Relaxed structures from a DFT study of the aqueous equilibrium [VF2(H2O)4]⁺ + F⁻ ⇌ [VF3(H2O)3] + H2O

They can include metastable forms and fragments. Learned potentials proposed many of the starting structures.

A dissolved species (3 F, 6 H, 3 O and 1 V atoms, triplet), relaxed in B3LYP-D4 in a continuum of water:
13
pbc="F F F"
V -0.21 -0.089 0.438
F -1.783 0.229 -0.534
F 1.584 -0.371 0.91
F -0.957 -0.213 2.127
O 0.672 0.022 -1.557
O 0.074 2.008 0.642
O -0.454 -2.184 0.157
H 1.604 0.297 -1.568
H 0.216 0.611 -2.18
H -0.734 2.533 0.768
H 0.676 2.283 1.354
H -1.052 -2.443 -0.563
H 0.366 -2.683 0.007

A dissolved species (3 F, 4 H, 2 O and 1 V atoms, triplet), relaxed in B3LYP-D4 in a continuum of water:
10
pbc="F F F"
V -0.021 -0.089 -0.05
F 0.518 -1.74 0.523
F 0.449 1.366 0.95
F -1.004 0.164 -1.573
O 1.746 0.032 -1.212
O -1.835 -0.357 1.008
H 1.835 0.816 -1.78
H -2.51 0.333 0.891
H 2.584 -0.034 -0.725
H -1.763 -0.491 1.968

A dissolved species (3 F, 6 H, 3 O and 1 V atoms, triplet), relaxed in B3LYP-D4 in a continuum of water:
13
pbc="F F F"
V -0.446 0.305 -0.139
F 0.085 1.011 1.519
F -1.956 1.344 -0.4
F -0.582 -0.796 -1.653
O -1.573 -1.156 0.917
O 0.678 1.736 -1.237
O 1.413 -0.8 0.104
H -1.326 -1.292 1.847
H -1.594 -2.04 0.516
H 1.641 1.615 -1.212
H 0.525 2.666 -1.002
H 1.711 -0.902 1.023
H 1.425 -1.691 -0.283

A dissolved species (3 F, 6 H, 3 O and 1 V atoms, triplet), relaxed in B3LYP-D4 in a continuum of water:
13
pbc="F F F"
V -0.469 0.332 -0.178
F -0.174 1.155 1.481
F -2.018 1.225 -0.656
F -0.291 -0.752 -1.698
O -1.622 -1.184 0.767
O 0.701 1.839 -1.118
O 1.373 -0.705 0.378
H -1.552 -2.073 0.381
H -1.482 -1.301 1.721
H 1.226 1.549 -1.883
H 1.324 2.31 -0.539
H 1.515 -0.796 1.334
H 1.468 -1.599 0.01

A dissolved species with 12 outer waters (3 F, 30 H, 15 O and 1 V atoms, triplet), relaxed in B3LYP-D4 in a continuum of water:
49
pbc="F F F"
V 0.225 0.718 0.857
F 1.015 1.235 2.542
F -1.145 2.017 0.984
F -0.446 0.054 -0.82
O -0.868 -0.689 1.887
O 1.382 2.063 -0.202
O 1.774 -0.708 0.656
H -1.088 -1.538 1.403
H -1.712 -0.404 2.333
H 2.099 1.663 -0.747
H 1.734 2.896 0.227
H 2.327 -0.807 1.475
H 1.531 -1.616 0.33
O 0.956 -1.211 -2.675
H 0.406 -0.695 -2.037
H 1.819 -0.755 -2.637
O 3.059 -0.455 3.002
H 2.86 -1.117 3.683
H 2.369 0.235 3.106
O -3.197 -1.577 -3.787
H -2.307 -1.458 -4.205
H -3.767 -0.923 -4.219
O -3.227 0.059 2.938
H -3.787 -0.71 3.127
H -3.559 0.422 2.078
O -1.507 -2.9 0.528
H -0.652 -3.055 0.07
H -2.07 -2.432 -0.13
O 1.11 3.763 3.39
H 1.049 2.802 3.182
H 1.699 3.822 4.157
O -0.679 -1.337 -4.875
H -0.574 -0.522 -5.389
H -0.031 -1.256 -4.132
O 2.194 4.319 0.949
H 3.159 4.39 1.016
H 1.875 4.213 1.881
O -3.668 1.137 0.465
H -3.529 0.374 -0.139
H -2.771 1.529 0.563
O 3.084 0.379 -1.56
H 4.049 0.456 -1.589
H 2.88 -0.151 -0.758
O 1.046 -2.991 -0.585
H 1.076 -2.534 -1.461
H 1.639 -3.755 -0.652
O -2.846 -1.076 -1.098
H -1.969 -0.633 -1.073
H -3.021 -1.242 -2.057
